Relaxed structures from a DFT study of randomly placed Ta vacancies in Ta2N (P-3m1); 3.0 per 100 lattice sites, or 5% of the Ta sites

They can include metastable forms, forms that only their symmetry keeps from distorting, and reference structures, such as a clean host or a free molecule. Many lattices were held, and may come from another functional. Learned potentials proposed many of the starting structures, and made any amorphous part.

A periodic cell (66 N and 126 Ta atoms), relaxed in PBEsol with the lattice free:
192
Lattice="6.1307 -5.3049 9.628 9.1953 10.6174 0.0046 -7.6638 7.9681 9.6352" pbc="T T T"
Ta 0.018 1.769 1.206
Ta 4.654 4.416 1.232
Ta 6.095 7.042 1.219
Ta 7.684 9.707 1.25
Ta 1.534 0.868 3.573
Ta 4.584 0.885 3.591
Ta -0.001 3.557 3.595
Ta 3.031 3.561 3.582
Ta 6.093 3.575 3.614
Ta 1.538 6.218 3.599
Ta 4.652 6.162 3.557
Ta 6.123 8.837 3.62
Ta 9.122 8.795 3.601
Ta 3.094 8.867 3.621
Ta 4.594 11.457 3.623
Ta 7.696 11.527 3.559
N 3.047 -0.008 4.822
N -1.546 2.647 4.833
N 1.526 2.649 4.813
N 4.605 2.649 4.78
N -0.005 5.329 4.829
N 3.076 5.346 4.816
N 6.127 5.324 4.811
N 9.202 5.282 4.821
N 4.604 7.946 4.795
N 1.532 7.99 4.832
N 7.638 7.978 4.832
N 10.716 7.952 4.807
N 3.043 10.632 4.808
N 6.14 10.603 4.792
N 9.173 10.589 4.811
N 4.594 13.25 4.827
Ta 1.501 -0.902 6.036
Ta 4.588 -0.892 6.037
Ta -0.002 1.763 6.044
Ta 3.061 1.761 6.027
Ta 6.135 1.781 6.027
Ta -1.539 4.427 6.044
Ta 1.529 4.437 6.04
Ta 4.567 4.411 6.049
Ta 7.653 4.45 5.989
Ta 9.145 7.046 6.002
Ta 3.104 7.133 6.038
Ta 6.122 7.088 5.998
Ta 12.251 7.067 6.044
Ta 1.551 9.766 6.039
Ta 6.108 12.322 6.038
Ta -0.024 7.114 6.05
Ta 7.593 9.761 6.067
Ta 3.075 12.344 6.051
Ta 4.612 15.028 6.053
Ta 3.077 -1.766 8.388
Ta 6.142 -1.778 8.377
Ta 1.531 0.897 8.403
Ta 4.613 0.885 8.385
Ta 7.679 0.885 8.382
Ta -3.056 3.533 8.386
Ta 6.128 3.543 8.372
Ta 9.201 3.546 8.412
Ta 12.291 3.525 8.437
Ta -0.018 3.551 8.395
Ta 3.049 3.557 8.413
Ta -4.556 6.245 8.447
Ta -1.555 6.209 8.438
Ta 1.51 6.2 8.416
Ta 4.588 6.215 8.385
Ta 7.677 6.185 8.399
Ta 10.741 6.189 8.402
Ta 13.79 6.18 8.415
Ta -3.032 8.832 8.432
Ta 0.044 8.827 8.364
Ta 6.129 8.846 8.39
Ta 9.207 8.848 8.402
Ta 3.039 8.868 8.408
Ta -1.487 11.506 8.443
Ta 1.525 11.533 8.444
Ta 4.576 11.531 8.406
Ta 7.648 11.503 8.409
Ta 0.009 14.111 8.448
Ta 3.102 14.207 8.394
N 4.603 -2.648 9.623
N 7.713 -2.629 9.622
N 3.072 -0.002 9.62
N 6.13 0.001 9.623
N 9.209 -0.021 9.634
N 10.752 2.612 9.641
N -1.53 2.674 9.648
N 1.514 2.667 9.637
N 4.601 2.668 9.622
N 7.652 2.658 9.616
N -3.054 5.313 9.624
N -0.012 5.314 9.644
N 3.059 5.325 9.634
N 6.118 5.31 9.62
N 9.194 5.313 9.635
N 12.268 5.304 9.648
N 10.729 7.948 9.632
N -7.621 7.96 9.644
N -4.59 7.988 9.633
N -1.529 7.991 9.631
N 4.57 7.975 9.636
N 7.644 7.972 9.615
N -0.01 10.61 9.63
N 6.115 10.613 9.642
N 9.201 10.622 9.627
N 1.555 13.293 9.646
N 1.53 7.994 9.653
N -3.033 10.605 9.663
N 3.052 10.64 9.665
N -1.521 13.279 9.655
N 4.589 13.275 9.656
N 0.021 15.904 9.663
N 3.079 15.935 9.668
Ta 7.676 -0.888 10.848
Ta 3.062 1.766 10.848
Ta 10.717 4.429 10.849
Ta 6.111 7.092 10.838
Ta -1.512 9.724 10.837
Ta 4.599 -0.886 10.866
Ta -0.007 1.78 10.867
Ta 6.126 1.772 10.863
Ta 9.168 1.766 10.855
Ta 1.527 4.436 10.868
Ta 4.587 4.43 10.87
Ta 7.648 4.429 10.862
Ta -1.559 4.47 10.865
Ta -6.044 7.111 10.859
Ta -0.059 7.095 10.852
Ta 3.033 7.097 10.857
Ta 9.186 7.083 10.869
Ta 12.27 7.069 10.869
Ta -4.56 9.708 10.869
Ta 4.581 9.743 10.877
Ta 7.664 9.737 10.852
Ta 10.728 9.726 10.857
Ta 1.49 9.79 10.861
Ta 3.024 12.416 10.878
Ta 6.12 12.388 10.861
Ta 1.607 15.029 10.862
Ta 4.667 15.095 10.872
Ta 3.063 -1.773 13.233
Ta 1.528 0.838 13.194
Ta 4.592 0.918 13.233
Ta 3.027 3.535 13.227
Ta 6.108 3.578 13.24
Ta -4.634 6.168 13.226
Ta -1.537 6.212 13.163
Ta 4.587 6.244 13.228
Ta 7.616 6.222 13.201
Ta 9.193 8.835 13.232
Ta -0.029 8.864 13.161
Ta 6.169 8.89 13.206
Ta 1.59 11.491 13.246
Ta 4.633 11.502 13.226
Ta 7.676 11.528 13.229
Ta 3.003 14.127 13.23
Ta 6.137 14.177 13.221
Ta 0.049 3.56 13.26
Ta 1.589 6.181 13.278
Ta 3.067 8.797 13.255
N 1.533 2.639 14.434
N -0.02 5.349 14.428
N 3.072 5.303 14.387
N 1.513 7.962 14.433
N 4.614 7.983 14.436
N 0.013 10.608 14.445
N 3.06 10.607 14.448
N 4.597 13.272 14.45
N 3.07 0.029 14.462
N -1.511 2.671 14.458
N 4.57 2.708 14.476
N -3.058 5.305 14.461
N 6.095 5.325 14.486
N 7.651 7.947 14.482
N -1.496 7.951 14.473
N 6.136 10.621 14.482
N 9.203 10.633 14.475
Ta 0.024 7.074 15.634
Ta 0.031 1.815 15.688
Ta 3.02 1.821 15.677
Ta -1.478 4.455 15.656
Ta 4.459 4.525 15.666
Ta 6.066 7.102 15.681
Ta 1.539 9.684 15.67
Ta 4.582 9.694 15.683
Ta 7.685 9.73 15.684
Ta 3.088 12.361 15.717
Ta 6.149 12.385 15.693
Ta -0.026 3.566 18.006
Ta 1.583 6.192 18.045
Ta 3.057 8.867 18.004
Ta 7.668 11.488 18.057

A periodic cell (66 N and 126 Ta atoms), relaxed in PBEsol with the lattice free:
192
Lattice="10.7143 7.9646 -0.0032 -4.5973 7.9677 9.6326 7.6622 -7.9808 9.6425" pbc="T T T"
Ta 3.098 1.768 1.234
Ta 4.607 4.414 1.235
Ta 9.185 7.078 1.219
Ta 7.68 4.418 1.276
Ta 3.067 -1.83 3.628
Ta 1.532 0.871 3.578
Ta 4.593 0.857 3.593
Ta 7.668 0.872 3.598
Ta -0.01 3.545 3.588
Ta 3.072 3.528 3.598
Ta 6.155 3.525 3.579
Ta 9.219 3.55 3.604
Ta 4.601 6.184 3.6
Ta 7.644 6.215 3.602
Ta 10.684 6.228 3.556
Ta 9.172 8.86 3.58
N 4.61 -2.678 4.819
N 3.071 -0.025 4.821
N 6.147 -0.01 4.815
N 9.234 -0.001 4.837
N 1.522 2.639 4.809
N 4.625 2.612 4.817
N 7.675 2.649 4.827
N -0.007 5.325 4.813
N 3.043 5.331 4.825
N 6.133 5.295 4.831
N 9.2 5.279 4.828
N 12.226 5.317 4.785
N 4.585 7.967 4.811
N 7.632 7.978 4.829
N 10.723 7.961 4.827
N 9.166 10.626 4.815
N 10.783 2.636 4.865
Ta 6.104 -3.564 6.011
Ta 4.606 -0.945 6.044
Ta 3.049 1.753 6.049
Ta 12.4 1.825 5.998
Ta -1.548 4.442 6.038
Ta 1.514 4.408 6.048
Ta 4.582 4.401 6.025
Ta 10.799 4.44 6.04
Ta 12.273 7.034 6.039
Ta 9.171 7.074 6.042
Ta 7.694 -0.89 6.064
Ta -0.01 1.76 6.052
Ta 6.129 1.751 6.059
Ta 9.238 1.786 6.059
Ta 7.663 4.405 6.065
Ta -0.007 7.088 6.065
Ta 3.048 7.07 6.057
Ta 6.1 7.074 6.07
Ta 4.58 9.743 6.059
Ta 7.646 9.745 6.05
Ta 7.661 -4.443 8.398
Ta 3.066 -1.777 8.378
Ta 9.155 -1.752 8.411
Ta 12.248 -1.793 8.413
Ta 6.133 -1.726 8.395
Ta 10.66 0.837 8.401
Ta 1.535 0.888 8.409
Ta 4.654 0.877 8.413
Ta 13.789 0.864 8.416
Ta 16.853 0.851 8.391
Ta 0.003 3.547 8.415
Ta 3.066 3.536 8.406
Ta 6.163 3.493 8.419
Ta 9.146 3.48 8.413
Ta 12.239 3.521 8.385
Ta 15.301 3.521 8.418
Ta -1.533 6.198 8.41
Ta 1.556 6.248 8.422
Ta 4.576 6.184 8.383
Ta 7.651 6.187 8.403
Ta 10.718 6.179 8.387
Ta 0.07 8.847 8.411
Ta 9.152 8.84 8.399
Ta 7.667 11.51 8.381
Ta 6.125 14.127 8.42
Ta 6.011 8.839 8.46
Ta 4.54 11.409 8.456
N 7.655 -7.973 9.633
N 6.124 -5.303 9.631
N 9.196 -5.326 9.649
N 4.615 -2.68 9.615
N 7.653 -2.656 9.634
N 10.733 -2.661 9.626
N 3.068 -0.031 9.609
N 9.205 -0.035 9.649
N 12.247 0.012 9.622
N 4.609 2.645 9.633
N 10.723 2.632 9.611
N 13.742 2.603 9.64
N 1.531 2.656 9.644
N 0.016 5.321 9.633
N 3.072 5.329 9.649
N 6.125 5.304 9.626
N 9.185 5.28 9.616
N 12.236 5.3 9.637
N 4.645 7.874 9.639
N -1.503 7.975 9.634
N 7.618 7.974 9.63
N 10.706 7.965 9.616
N 0.039 10.605 9.643
N 6.099 10.598 9.624
N 9.156 10.607 9.635
N 3.011 10.708 9.639
N 4.564 13.251 9.621
N 7.641 13.253 9.645
N 13.803 -2.691 9.658
N 6.114 -0.02 9.654
N 15.331 -0.025 9.66
N 7.65 2.656 9.651
N 1.558 7.975 9.653
Ta 7.657 -0.862 10.838
Ta 6.158 1.739 10.839
Ta 9.157 1.733 10.816
Ta 3.072 1.762 10.849
Ta 9.185 7.071 10.843
Ta 3.127 7.163 10.815
Ta 1.647 9.732 10.82
Ta 10.692 9.733 10.85
Ta 6.091 12.331 10.842
Ta 7.662 -6.203 10.865
Ta 9.199 -3.552 10.87
Ta 6.126 -3.542 10.874
Ta 4.558 -0.921 10.881
Ta 10.754 -0.917 10.889
Ta 13.782 -0.897 10.862
Ta 12.231 1.751 10.872
Ta 15.307 1.761 10.854
Ta -1.533 4.417 10.859
Ta 1.553 4.436 10.862
Ta 4.615 4.417 10.858
Ta 7.661 4.445 10.899
Ta 10.704 4.399 10.854
Ta 13.771 4.401 10.851
Ta -3.065 7.066 10.854
Ta -0.013 7.064 10.892
Ta 6.142 7.095 10.912
Ta 12.232 7.072 10.857
Ta 7.586 9.736 10.865
Ta 6.103 -1.775 13.23
Ta 9.184 -1.786 13.22
Ta 1.517 0.934 13.225
Ta 4.563 0.885 13.23
Ta 7.637 0.869 13.235
Ta 10.709 0.86 13.224
Ta 13.772 0.879 13.222
Ta 6.131 3.547 13.235
Ta 9.178 3.472 13.196
Ta 12.23 3.541 13.234
Ta 15.289 3.538 13.234
Ta 3.09 3.573 13.203
Ta 1.555 6.191 13.199
Ta 4.623 6.22 13.229
Ta 10.678 6.156 13.214
Ta 13.735 6.2 13.235
Ta 9.246 8.792 13.231
Ta 6.149 8.87 13.19
Ta 7.661 11.523 13.207
Ta -0.04 3.51 13.282
Ta 7.708 6.21 13.299
N 9.173 -0.021 14.45
N 1.519 2.669 14.446
N 9.202 5.261 14.437
N 10.728 7.933 14.357
N 9.18 10.573 14.365
N 4.567 -2.648 14.463
N 3.006 0.005 14.478
N 6.104 -0.012 14.471
N 4.571 2.65 14.463
N 7.664 2.644 14.478
N 10.715 2.646 14.453
N 13.747 2.641 14.472
N 3.052 5.32 14.492
N 6.13 5.331 14.472
N 12.207 5.33 14.484
N 7.676 8.024 14.458
Ta 4.551 -0.876 15.693
Ta 2.984 1.787 15.685
Ta 6.102 1.776 15.677
Ta 9.172 1.759 15.693
Ta 4.611 4.42 15.696
Ta 10.67 4.433 15.7
Ta 13.75 4.443 15.694
Ta 7.672 4.467 15.671
Ta 6.213 7.133 15.683
Ta 12.086 7.152 15.661
Ta 9.186 3.522 18.009
Ta 10.73 6.178 18.034
Ta 4.622 0.866 18.055
Ta 6.124 3.52 18.056

A periodic cell (66 N and 126 Ta atoms), relaxed in PBEsol with the lattice free:
192
Lattice="-6.1123 5.2995 9.637 -10.7378 -7.9612 -4.8373 3.071 -10.6019 9.6479" pbc="T T T"
Ta -12.239 -7.066 -1.263
Ta -10.586 -9.8 -1.235
Ta -9.157 -7.124 -1.24
Ta -7.649 -4.422 -1.24
Ta -4.622 -4.42 -1.23
N -10.721 -7.992 -0.037
N -7.676 -7.939 0.01
N -12.274 -5.313 -0.016
N -9.213 -5.303 -0.025
N -6.135 -5.337 -0.018
N -4.574 -2.63 -0.023
N -9.225 -10.607 0.078
Ta -7.708 -11.491 1.154
Ta -6.19 -8.879 1.179
Ta -9.177 -8.832 1.218
Ta -10.743 -6.199 1.2
Ta -7.668 -6.151 1.245
Ta -4.603 -6.197 1.23
Ta -9.208 -3.535 1.226
Ta -6.125 -3.546 1.208
Ta -3.065 -3.516 1.217
Ta -1.554 -0.844 1.187
Ta -4.628 -0.895 1.259
Ta -6.108 -12.37 3.54
Ta -7.737 -15.051 3.626
Ta -9.197 -12.414 3.616
Ta -10.721 -9.752 3.58
Ta -7.674 -9.75 3.585
Ta -4.604 -9.723 3.593
Ta -12.232 -7.087 3.581
Ta -9.194 -7.074 3.586
Ta -6.135 -7.075 3.573
Ta -3.061 -7.073 3.586
Ta -13.789 -4.431 3.558
Ta -10.733 -4.429 3.577
Ta -7.664 -4.414 3.589
Ta -4.568 -4.418 3.588
Ta -1.454 -4.43 3.598
Ta -9.175 -1.767 3.59
Ta -6.111 -1.805 3.571
Ta -3.019 -1.76 3.576
Ta -4.61 0.891 3.619
N -6.156 -15.911 4.818
N -7.636 -13.256 4.779
N -4.629 -13.269 4.821
N -12.249 -10.626 4.817
N -9.2 -10.629 4.818
N -6.158 -10.633 4.822
N -3.065 -10.61 4.812
N -10.725 -7.972 4.816
N -7.686 -7.99 4.825
N -1.504 -7.957 4.816
N -13.789 -7.939 4.812
N -4.6 -7.943 4.811
N -12.265 -5.328 4.814
N -9.207 -5.315 4.823
N -6.122 -5.311 4.804
N -3.038 -5.295 4.809
N -16.788 -2.677 4.841
N -10.735 -2.66 4.81
N -13.797 -2.645 4.779
N -7.644 -2.633 4.831
N -4.576 -2.629 4.818
N -1.482 -2.65 4.804
N -9.169 0.012 4.807
N -6.111 -0.005 4.806
N -3.038 0.005 4.816
N -0.005 -5.322 4.85
Ta -7.753 -16.768 5.988
Ta -6.193 -14.15 6.038
Ta -10.72 -11.58 6.033
Ta -4.602 -11.49 6.039
Ta -6.117 -8.853 6.038
Ta -3.083 -8.839 6.047
Ta -13.82 -6.168 5.997
Ta -7.657 -6.194 6.038
Ta 1.548 -6.165 6.03
Ta -12.232 -3.531 6.04
Ta -9.167 -3.532 6.033
Ta -6.113 -3.538 6.047
Ta -3.053 -3.521 6.038
Ta -10.71 -0.869 6.033
Ta -7.61 -0.84 6.037
Ta -4.604 -0.839 6.045
Ta -3.108 1.787 6.038
Ta -7.709 -11.543 6.056
Ta -1.527 -11.476 6.069
Ta -12.301 -8.85 6.054
Ta -9.198 -8.852 6.065
Ta -0.015 -8.825 6.054
Ta -10.738 -6.202 6.081
Ta -4.596 -6.178 6.05
Ta -1.571 -6.204 6.08
Ta -15.295 -3.561 6.088
Ta 0.012 -3.586 6.064
Ta -13.806 -0.908 6.051
Ta -1.505 -0.894 6.053
Ta -10.703 -15.013 8.323
Ta -7.629 -15.031 8.398
Ta -6.128 -12.387 8.384
Ta -3.056 -12.375 8.408
Ta -12.225 -12.329 8.392
Ta -9.206 -12.297 8.404
Ta 0.054 -12.33 8.397
Ta -13.739 -9.68 8.407
Ta -7.687 -9.721 8.4
Ta -4.583 -9.734 8.41
Ta -1.459 -9.726 8.414
Ta -9.217 -7.117 8.404
Ta -6.119 -7.08 8.403
Ta -3.045 -7.077 8.425
Ta -10.801 -4.451 8.396
Ta -7.679 -4.428 8.406
Ta -4.602 -4.415 8.408
Ta -1.561 -4.41 8.394
Ta -12.284 -1.817 8.398
Ta -9.209 -1.784 8.394
Ta -6.122 -1.751 8.383
Ta -3.046 -1.769 8.429
Ta -7.661 0.884 8.381
Ta -4.56 0.893 8.41
Ta -6.122 3.619 8.412
Ta -12.221 -7.134 8.451
Ta 0.087 -7.092 8.455
N -10.74 -13.265 9.624
N -7.668 -13.25 9.624
N -4.599 -13.248 9.643
N -9.168 -10.624 9.639
N -6.126 -10.608 9.628
N -3.033 -10.593 9.627
N -13.772 -7.961 9.634
N -10.741 -7.957 9.62
N -7.662 -7.969 9.631
N -4.59 -7.963 9.646
N -1.491 -7.957 9.638
N 1.538 -7.951 9.642
N -12.284 -5.348 9.61
N -9.219 -5.312 9.602
N -6.128 -5.312 9.636
N -0.024 -5.301 9.611
N -10.742 -2.669 9.628
N -7.66 -2.645 9.63
N -4.597 -2.625 9.648
N -9.161 0.007 9.62
N -6.125 0.007 9.63
N -7.625 2.653 9.636
N -4.616 2.685 9.605
N -12.317 -10.635 9.652
N -0.015 -10.605 9.663
N -3.05 -5.313 9.656
Ta -9.205 -14.131 10.848
Ta -10.714 -11.467 10.812
Ta -9.23 -8.865 10.817
Ta 0.082 -8.816 10.823
Ta -7.622 -11.507 10.884
Ta -4.584 -11.484 10.881
Ta -12.201 -8.864 10.858
Ta -6.132 -8.837 10.869
Ta -3.038 -8.834 10.871
Ta -10.704 -6.174 10.89
Ta -7.672 -6.19 10.851
Ta -4.58 -6.189 10.878
Ta -1.477 -6.213 10.874
Ta -9.2 -3.541 10.858
Ta -6.125 -3.547 10.866
Ta -3.057 -3.545 10.886
Ta -7.641 -0.877 10.881
Ta -4.61 -0.888 10.885
Ta -6.114 1.797 10.878
Ta -12.29 -12.353 13.217
Ta -9.192 -12.376 13.209
Ta -10.722 -9.737 13.227
Ta -7.636 -9.725 13.22
Ta -9.18 -7.088 13.227
Ta -6.143 -7.052 13.208
Ta -7.642 -4.417 13.225
Ta -4.569 -4.42 13.236
Ta -6.072 -1.731 13.24
Ta -4.539 -9.694 13.268
Ta -3.051 -7.088 13.271
N -4.59 -7.939 14.449
N -1.458 -7.911 14.43
N -4.561 -2.636 14.446
N -9.186 -10.613 14.455
N -7.633 -7.958 14.471
N -6.104 -5.305 14.464
N -3.032 -5.287 14.453
Ta -9.19 -8.835 15.68
Ta -6.075 -8.839 15.689
Ta -4.562 -6.258 15.676
Ta -1.55 -6.208 15.696
Ta -3.067 -3.53 15.755
